Relaxed surfaces of InGaO3 (P63/mmc)

Miller indices refer to the conventional cell with roughly a = 3.3 Å, c = 12.0 Å. A slab's termination, or an adsorbate's site, needn't be the most stable one. Unless it was free, the lattice is the bulk crystal's, which may come from another functional.

A (10-10) slab (8 Ga, 8 In and 24 O atoms), relaxed in r2SCAN:
40
Lattice="3.3169 0 0 0 12.0449 0 0 0 24.8724" pbc="T T F"
O 0 7.227 7.077
O 0 10.84 7.077
Ga 0 9.034 7.455
O 1.658 3.011 8.11
In 1.658 6.233 8.107
In 1.658 11.834 8.107
O 1.658 9.034 8.352
O 0 0.893 8.917
Ga 0 3.011 8.859
O 0 5.129 8.917
O 1.658 7.102 10.119
O 1.658 10.965 10.119
Ga 1.658 9.034 10.272
O 0 3.011 10.828
In 0 0.032 10.981
In 0 5.99 10.981
O 0 9.034 11.17
Ga 1.658 3.011 11.776
O 1.658 1.052 11.911
O 1.658 4.97 11.911
O 0 7.075 12.961
O 0 10.992 12.961
Ga 0 9.034 13.097
O 1.658 3.011 13.702
In 1.658 6.055 13.892
In 1.658 12.013 13.892
O 1.658 9.034 14.044
Ga 0 3.011 14.6
O 0 1.08 14.754
O 0 4.943 14.754
O 1.658 6.916 15.955
Ga 1.658 9.034 16.013
O 1.658 11.152 15.955
O 0 3.011 16.52
In 0 0.21 16.766
In 0 5.812 16.766
O 0 9.034 16.763
Ga 1.658 3.011 17.418
O 1.658 1.204 17.796
O 1.658 4.818 17.796

A (21-30) slab (20 Ga, 20 In and 60 O atoms), relaxed in r2SCAN:
100
Lattice="8.7756 0 0 0 12.0449 0 0 0 24.8351" pbc="T T F"
O 0.768 7.15 7.111
O 0.768 10.917 7.111
Ga 0.978 9.034 7.438
O 2.244 3.011 7.515
In 2.463 0.023 7.637
In 2.463 6 7.637
O 2.775 9.034 7.596
O 4.227 1.116 7.773
O 4.227 4.907 7.773
Ga 3.981 3.011 8.012
O 6.339 7.226 8.183
O 6.339 10.841 8.183
O 8.037 3.011 8.504
Ga 6.427 9.034 8.519
In 8.167 6.267 8.624
In 8.167 11.8 8.624
O 8.351 9.034 8.736
Ga 1.03 3.011 8.883
O 1.117 0.961 8.973
O 1.117 5.061 8.973
O 3.178 7.043 9.366
Ga 3.242 9.034 9.378
O 3.178 11.025 9.366
In 5.045 0.012 9.564
O 4.973 3.011 9.636
In 5.045 6.011 9.564
O 5.069 9.034 9.823
Ga 6.877 3.011 9.887
O 6.895 0.964 9.954
O 6.895 5.058 9.954
O 0.042 7.11 10.519
O 0.042 10.958 10.519
Ga 0.119 9.034 10.584
O 1.817 3.011 10.704
In 1.898 0.03 10.816
In 1.898 5.992 10.816
O 2 9.034 10.847
O 3.772 1.061 11.102
Ga 3.716 3.011 11.095
O 3.772 4.961 11.102
O 5.638 7.076 11.514
O 5.638 10.991 11.514
Ga 5.667 9.034 11.63
O 7.457 3.011 11.735
In 7.494 0 11.883
In 7.494 6.023 11.883
O 7.55 9.034 11.943
O 0.596 1.054 12.22
Ga 0.557 3.011 12.152
O 0.596 4.969 12.22
O 2.538 7.076 12.615
O 2.538 10.991 12.615
Ga 2.577 9.034 12.683
O 4.359 3.011 12.892
In 4.416 0 12.952
In 4.416 6.022 12.952
O 4.452 9.034 13.1
Ga 6.242 3.011 13.205
O 6.272 1.053 13.321
O 6.272 4.969 13.321
O 8.138 7.084 13.733
Ga 8.193 9.034 13.74
O 8.138 10.984 13.733
O 1.134 3.011 13.988
In 1.236 6.053 14.02
In 1.236 12.014 14.02
O 1.317 9.034 14.131
O 3.092 1.087 14.316
Ga 3.016 3.011 14.251
O 3.092 4.935 14.316
O 5.015 6.987 14.881
Ga 5.032 9.034 14.948
O 5.015 11.081 14.881
O 6.841 3.011 15.012
O 6.937 9.034 15.199
In 6.864 6.034 15.271
In 6.864 12.033 15.271
O 8.731 1.02 15.469
Ga 8.668 3.011 15.458
O 8.731 5.002 15.469
O 2.017 6.984 15.862
O 2.017 11.083 15.862
Ga 2.104 9.034 15.952
O 3.559 3.011 16.099
In 3.743 0.245 16.211
In 3.743 5.778 16.211
Ga 5.483 3.011 16.316
O 3.873 9.034 16.331
O 5.571 1.204 16.652
O 5.571 4.818 16.652
Ga 7.928 9.034 16.823
O 7.683 7.138 17.062
O 7.683 10.929 17.062
O 0.359 3.011 17.239
In 0.671 6.045 17.198
In 0.671 12.022 17.198
O 0.89 9.034 17.32
Ga 2.156 3.011 17.397
O 2.366 1.128 17.724
O 2.366 4.895 17.724

A (11-20) slab (14 Ga, 14 In and 42 O atoms), relaxed in r2SCAN:
70
Lattice="5.745 0 0 0 12.0449 0 0 0 24.2906" pbc="T T F"
O 1.913 1.161 7.066
O 1.619 4.922 7.086
O 3.848 7.183 7.066
O 4.142 10.945 7.086
O 5.509 2.661 7.165
O 0.253 8.684 7.165
In 5.724 0.337 7.264
Ga 1.571 3.033 7.325
In 0.037 6.359 7.264
Ga 4.19 9.056 7.325
O 4.798 4.986 8.683
In 2.884 5.912 8.683
O 0.963 11.008 8.683
In 2.878 11.935 8.683
Ga 4.662 3.006 8.788
O 2.77 3.13 8.803
Ga 1.099 9.029 8.788
O 2.991 9.153 8.803
O 4.647 1.027 8.969
O 1.114 7.049 8.969
O 1.863 1.035 10.385
O 5.678 3.094 10.435
O 3.898 7.057 10.385
O 0.083 9.117 10.435
Ga 1.857 2.993 10.483
O 1.95 4.946 10.519
In 0.012 5.914 10.479
Ga 3.904 9.015 10.483
O 3.812 10.968 10.519
In 0.004 11.936 10.479
In 2.879 0.115 12.123
O 4.854 1.046 12.123
O 2.839 2.855 12.123
Ga 4.753 2.987 12.123
O 4.723 4.946 12.123
In 2.882 6.138 12.123
O 0.907 7.069 12.123
O 2.922 8.877 12.123
Ga 1.008 9.009 12.123
O 1.038 10.968 12.123
O 1.95 4.946 13.727
O 3.812 10.968 13.727
Ga 1.857 2.993 13.763
O 5.678 3.094 13.811
In 0.012 5.914 13.767
Ga 3.904 9.015 13.763
O 0.083 9.117 13.811
In 0.004 11.936 13.767
O 1.863 1.035 13.86
O 3.898 7.057 13.86
O 4.647 1.027 15.277
O 1.114 7.049 15.277
O 2.77 3.13 15.442
O 2.991 9.153 15.442
Ga 4.662 3.006 15.458
Ga 1.099 9.029 15.458
O 4.798 4.986 15.563
In 2.884 5.912 15.563
O 0.963 11.008 15.563
In 2.878 11.935 15.563
Ga 1.571 3.033 16.92
Ga 4.19 9.056 16.92
In 5.724 0.337 16.981
In 0.037 6.359 16.981
O 5.509 2.661 17.08
O 0.253 8.684 17.08
O 1.913 1.161 17.18
O 1.619 4.922 17.159
O 3.848 7.183 17.18
O 4.142 10.945 17.159

A (10-12) slab (8 Ga, 8 In and 24 O atoms), relaxed in r2SCAN:
40
Lattice="3.3169 0 0 0 13.3448 0 0 0 24.7501" pbc="T T F"
O 0 9.104 7.134
O 0 13.326 7.376
O 1.658 4.579 8.044
Ga 1.658 0.165 8.053
In 1.658 9.518 8.165
In 0 3.346 8.65
O 1.658 1.935 8.823
Ga 1.658 6.02 9.183
O 1.658 12.422 9.638
O 1.658 7.769 9.664
O 0 10.146 9.704
O 0 5.531 9.971
Ga 0 11.927 10.421
O 0 3.091 10.811
In 0 8.46 11.012
In 1.658 1.719 11.106
O 0 0.367 11.421
Ga 0 4.818 11.749
O 0 11.123 12.194
O 1.658 8.905 12.341
O 0 6.655 12.409
O 1.658 4.437 12.556
Ga 1.658 10.742 13.001
O 1.658 1.849 13.329
In 0 0.496 13.645
In 1.658 7.1 13.738
O 1.658 12.469 13.939
Ga 1.658 3.633 14.329
O 1.658 10.029 14.779
O 1.658 5.414 15.046
O 0 3.138 15.112
O 0 7.791 15.086
Ga 0 9.54 15.567
O 0 0.28 15.927
In 1.658 12.214 16.1
In 0 6.042 16.585
Ga 0 2.05 16.697
O 0 10.981 16.706
O 1.658 2.234 17.374
O 1.658 6.456 17.616

A (0001) slab (4 Ga, 4 In and 12 O atoms), relaxed in r2SCAN:
20
Lattice="3.3169 0 0 0 5.745 0 0 0 26.3849" pbc="T T F"
O 0 5.419 6.606
Ga 1.658 5.335 7.306
O 0 1.826 9.129
O 1.658 4.817 9.053
In 1.658 2.793 10.08
In 0 0.012 10.277
O 0 3.81 11.177
O 1.658 0.92 11.288
Ga 0 3.797 13.145
Ga 1.658 0.924 13.24
O 1.658 2.84 13.183
O 0 5.713 13.202
O 0 3.792 15.097
O 1.658 0.937 15.208
In 1.658 2.885 16.108
In 0 5.665 16.305
O 0 1.945 17.332
O 1.658 4.699 17.256
Ga 0 2.462 19.079
O 1.658 2.546 19.779

A (10-10) slab (12 Ga, 12 In and 36 O atoms), relaxed in r2SCAN with the first 20 atoms held:
60
Lattice="3.3169 0 0 0 12.0449 0 0 0 30.6174" pbc="T T F"
O 0 7.072 12.915
Ga 0 9.034 12.915
O 0 10.995 12.915
In 1.658 0 13.872
O 1.658 3.011 13.872
In 1.658 6.022 13.872
O 1.658 9.034 13.872
O 0 1.049 14.83
Ga 0 3.011 14.83
O 0 4.973 14.83
O 1.658 7.072 15.787
Ga 1.658 9.034 15.787
O 1.658 10.995 15.787
In 0 0 16.745
O 0 3.011 16.745
In 0 6.022 16.745
O 0 9.034 16.745
O 1.658 1.049 17.702
Ga 1.658 3.011 17.702
O 1.658 4.973 17.702
O 0 7.215 7.061
O 0 10.852 7.061
Ga 0 9.034 7.398
In 1.658 6.216 8.1
In 1.658 11.851 8.1
O 1.658 3.011 8.18
O 1.658 9.034 8.289
O 0 0.899 8.926
Ga 0 3.011 8.933
O 0 5.124 8.926
O 1.658 7.091 10.098
O 1.658 10.976 10.098
Ga 1.658 9.034 10.18
O 0 3.011 10.908
In 0 0.048 10.978
In 0 5.975 10.978
O 0 9.034 11.044
O 1.658 1.067 11.94
Ga 1.658 3.011 11.899
O 1.658 4.955 11.94
O 0 7.09 18.678
Ga 0 9.034 18.719
O 0 10.978 18.678
O 1.658 3.011 19.573
In 1.658 6.07 19.639
In 1.658 11.997 19.639
O 1.658 9.034 19.709
Ga 0 3.011 20.437
O 0 1.069 20.519
O 0 4.954 20.519
O 1.658 6.921 21.692
Ga 1.658 9.034 21.684
O 1.658 11.146 21.692
O 0 3.011 22.328
O 0 9.034 22.438
In 0 0.194 22.517
In 0 5.829 22.517
Ga 1.658 3.011 23.219
O 1.658 1.192 23.557
O 1.658 4.83 23.557

A (10-10) slab with F added as an adsorbate (1 F, 12 Ga, 12 In and 36 O atoms, net moment 1 μB), relaxed in r2SCAN with the first 34 atoms held:
61
Lattice="6.6418 0 0 0 12.0451 0 0 0 22.0093" pbc="T T F"
O 0 7.19 5.796
O 3.321 7.19 5.796
O 0 10.877 5.796
O 3.321 10.877 5.796
Ga 0 9.034 6.068
Ga 3.321 9.034 6.068
In 1.66 6.17 6.837
In 4.981 6.17 6.837
In 1.66 11.898 6.837
In 4.981 11.898 6.837
O 1.66 9.034 6.937
O 4.981 9.034 6.937
O 1.66 3.011 6.995
O 4.981 3.011 6.995
O 0 0.915 7.704
O 3.321 0.915 7.704
O 0 5.107 7.704
O 3.321 5.107 7.704
Ga 0 3.011 7.753
Ga 3.321 3.011 7.753
O 1.66 7.076 8.796
O 4.981 7.076 8.796
Ga 1.66 9.034 8.796
Ga 4.981 9.034 8.796
O 1.66 10.992 8.796
O 4.981 10.992 8.796
In 0 0 9.755
In 3.321 0 9.755
O 0 3.011 9.755
O 3.321 3.011 9.755
In 0 6.023 9.755
In 3.321 6.023 9.755
O 0 9.034 9.755
O 3.321 9.034 9.755
Ga 1.661 3.011 10.544
O 1.66 1.039 10.611
O 1.66 4.984 10.611
O 4.981 1.043 10.666
Ga 4.981 3.011 10.686
O 4.981 4.98 10.666
Ga 3.406 9.034 11.688
Ga 6.557 9.033 11.687
O 0.035 7.003 11.781
O 3.284 7.003 11.781
O 0.035 11.063 11.781
O 3.285 11.063 11.781
O 1.661 3.013 12.377
O 1.66 9.032 12.444
In 1.661 0.256 12.63
O 4.982 3.014 12.592
In 1.661 5.766 12.63
O 4.981 9.034 12.572
In 4.982 0.193 12.658
In 4.982 5.825 12.658
Ga 0.132 3.011 13.52
Ga 3.192 3.011 13.519
O 3.33 1.119 13.619
O 6.634 1.119 13.619
O 3.329 4.904 13.621
O 6.635 4.904 13.621
F 1.66 3.008 14.822

A (10-10) slab with F added as an adsorbate (1 F, 12 Ga, 12 In and 36 O atoms, net moment 1 μB), relaxed in r2SCAN with the first 34 atoms held:
61
Lattice="6.6418 0 0 0 12.0451 0 0 0 22.0093" pbc="T T F"
O 0 7.19 5.796
O 3.321 7.19 5.796
O 0 10.877 5.796
O 3.321 10.877 5.796
Ga 0 9.034 6.068
Ga 3.321 9.034 6.068
In 1.66 6.17 6.837
In 4.981 6.17 6.837
In 1.66 11.898 6.837
In 4.981 11.898 6.837
O 1.66 9.034 6.937
O 4.981 9.034 6.937
O 1.66 3.011 6.995
O 4.981 3.011 6.995
O 0 0.915 7.704
O 3.321 0.915 7.704
O 0 5.107 7.704
O 3.321 5.107 7.704
Ga 0 3.011 7.753
Ga 3.321 3.011 7.753
O 1.66 7.076 8.796
O 4.981 7.076 8.796
Ga 1.66 9.034 8.796
Ga 4.981 9.034 8.796
O 1.66 10.992 8.796
O 4.981 10.992 8.796
In 0 0 9.755
In 3.321 0 9.755
O 0 3.011 9.755
O 3.321 3.011 9.755
In 0 6.023 9.755
In 3.321 6.023 9.755
O 0 9.034 9.755
O 3.321 9.034 9.755
O 1.66 1.009 10.641
O 4.981 1.072 10.637
Ga 1.661 3.013 10.552
O 4.981 4.949 10.632
O 1.66 5.016 10.647
Ga 4.981 3.01 10.675
Ga 0.076 9.033 11.687
Ga 3.245 9.033 11.686
O 3.382 7.003 11.779
O 6.581 7.003 11.779
O 3.373 11.063 11.784
O 6.59 11.063 11.784
O 1.661 3.007 12.37
O 4.981 9.039 12.457
In 1.661 0.146 12.645
In 4.982 0.312 12.647
O 4.982 3.017 12.602
In 4.982 5.707 12.645
In 1.661 5.902 12.646
O 1.66 9.01 12.561
Ga 0.166 3.016 13.524
Ga 3.155 3.016 13.525
O 0.023 1.122 13.619
O 3.298 1.122 13.619
O 0.028 4.909 13.619
O 3.294 4.909 13.619
F 1.661 3.016 14.842

A (10-10) slab with F added as an adsorbate (1 F, 12 Ga, 12 In and 36 O atoms, net moment 1 μB), relaxed in HSE06+D4 with the first 34 atoms held:
61
Lattice="6.6418 0 0 0 12.0451 0 0 0 22.0093" pbc="T T F"
O 0 7.19 5.796
O 3.321 7.19 5.796
O 0 10.877 5.796
O 3.321 10.877 5.796
Ga 0 9.034 6.068
Ga 3.321 9.034 6.068
In 1.66 6.17 6.837
In 4.981 6.17 6.837
In 1.66 11.898 6.837
In 4.981 11.898 6.837
O 1.66 9.034 6.937
O 4.981 9.034 6.937
O 1.66 3.011 6.995
O 4.981 3.011 6.995
O 0 0.915 7.704
O 3.321 0.915 7.704
O 0 5.107 7.704
O 3.321 5.107 7.704
Ga 0 3.011 7.753
Ga 3.321 3.011 7.753
O 1.66 7.076 8.796
O 4.981 7.076 8.796
Ga 1.66 9.034 8.796
Ga 4.981 9.034 8.796
O 1.66 10.992 8.796
O 4.981 10.992 8.796
In 0 0 9.755
In 3.321 0 9.755
O 0 3.011 9.755
O 3.321 3.011 9.755
In 0 6.023 9.755
In 3.321 6.023 9.755
O 0 9.034 9.755
O 3.321 9.034 9.755
Ga 1.66 3.014 10.529
O 1.66 1.005 10.619
O 4.981 1.068 10.617
O 1.66 5.02 10.625
O 4.981 4.954 10.613
Ga 4.981 3.011 10.653
Ga 0.088 9.034 11.666
Ga 3.233 9.034 11.666
O 3.38 7.005 11.758
O 6.583 7.005 11.758
O 3.374 11.062 11.761
O 6.589 11.062 11.761
O 1.661 3.004 12.336
O 1.66 9.019 12.54
O 4.981 9.035 12.451
In 1.661 0.152 12.606
In 4.981 0.316 12.611
O 4.982 3.017 12.567
In 4.982 5.702 12.609
In 1.661 5.893 12.606
Ga 0.165 3.015 13.474
Ga 3.156 3.015 13.475
O 0.022 1.124 13.561
O 3.299 1.124 13.561
O 0.027 4.904 13.559
O 3.294 4.904 13.559
F 1.661 3.013 14.797
